Relaxed structures from a DFT study of SiH4 adsorbed on fluorinated MgO(111), with 13.1 bridging F per nm²

They can include metastable forms and reference structures, such as a clean host or a free molecule. Learned potentials proposed many of the starting structures, and made any amorphous part.

A slab (F24H4Mg36O24Si), relaxed in r2SCAN+rVV10 with the first 24 atoms held:
89
Lattice="10.2758 0 0 -5.1379 8.8991 0 0 0 24" pbc="T T F"
F 3.424 0.003 5
F 8.561 0.003 5
F 0.855 1.486 5
F 5.992 1.486 5
F -1.715 2.969 5
F 3.424 2.969 5
F 0.855 4.452 5
F 5.992 4.452 5
F -1.714 5.936 5
F 3.424 5.936 5
F -4.283 7.419 5
F 0.855 7.419 5
Mg -0.002 0.003 5.961
Mg 5.136 0.003 5.961
Mg 2.567 1.486 5.961
Mg 7.705 1.486 5.961
Mg -0.002 2.969 5.961
Mg 5.136 2.969 5.961
Mg -2.571 4.452 5.961
Mg 2.567 4.452 5.961
Mg -0.002 5.936 5.961
Mg 5.136 5.936 5.961
Mg -2.571 7.419 5.961
Mg 2.567 7.419 5.961
O 1.711 0.003 7.177
O 6.848 0.003 7.177
O -0.858 1.486 7.176
O 4.28 1.486 7.177
O 1.711 2.969 7.177
O 6.849 2.969 7.177
O -0.858 4.452 7.176
O 4.28 4.452 7.177
O -3.427 5.936 7.176
O 1.711 5.935 7.176
O -0.858 7.419 7.177
O 4.28 7.419 7.176
Mg 3.423 0.003 8.389
Mg 8.561 0.002 8.388
Mg 0.855 1.486 8.388
Mg 5.992 1.486 8.388
Mg -1.715 2.969 8.388
Mg 3.423 2.969 8.388
Mg 0.855 4.452 8.388
Mg 5.992 4.452 8.388
Mg -1.715 5.936 8.388
Mg 3.423 5.935 8.388
Mg -4.284 7.419 8.388
Mg 0.854 7.419 8.389
O -0.002 0.002 9.599
O 5.136 0.003 9.601
O 2.567 1.486 9.6
O 7.705 1.486 9.599
O -0.002 2.969 9.599
O 5.135 2.969 9.599
O -2.571 4.452 9.599
O 2.567 4.452 9.599
O -0.002 5.936 9.599
O 5.136 5.935 9.599
O -2.571 7.419 9.6
O 2.567 7.418 9.599
Mg 1.71 0.003 10.816
Mg 6.848 0.003 10.817
Mg -0.857 1.483 10.813
Mg 4.279 1.486 10.816
Mg 1.71 2.969 10.816
Mg 6.846 2.97 10.813
Mg -0.857 4.455 10.813
Mg 4.278 4.452 10.816
Mg -3.427 5.936 10.816
Mg 1.711 5.936 10.816
Mg -0.859 7.419 10.817
Mg 4.28 7.417 10.815
F 3.423 0.003 11.777
F 8.562 0.001 11.773
F 0.853 1.486 11.777
F 5.993 1.487 11.777
F -1.714 2.97 11.77
F 3.423 2.969 11.776
F 0.854 4.453 11.775
F 5.991 4.453 11.773
F -1.715 5.934 11.777
F 3.423 5.935 11.776
F -4.284 7.419 11.776
F 0.854 7.419 11.776
H 8.476 1.474 14.28
H 7.118 3.479 14.278
H -0.749 3.649 14.469
Si 8.337 2.843 14.831
H 8.224 2.768 16.307
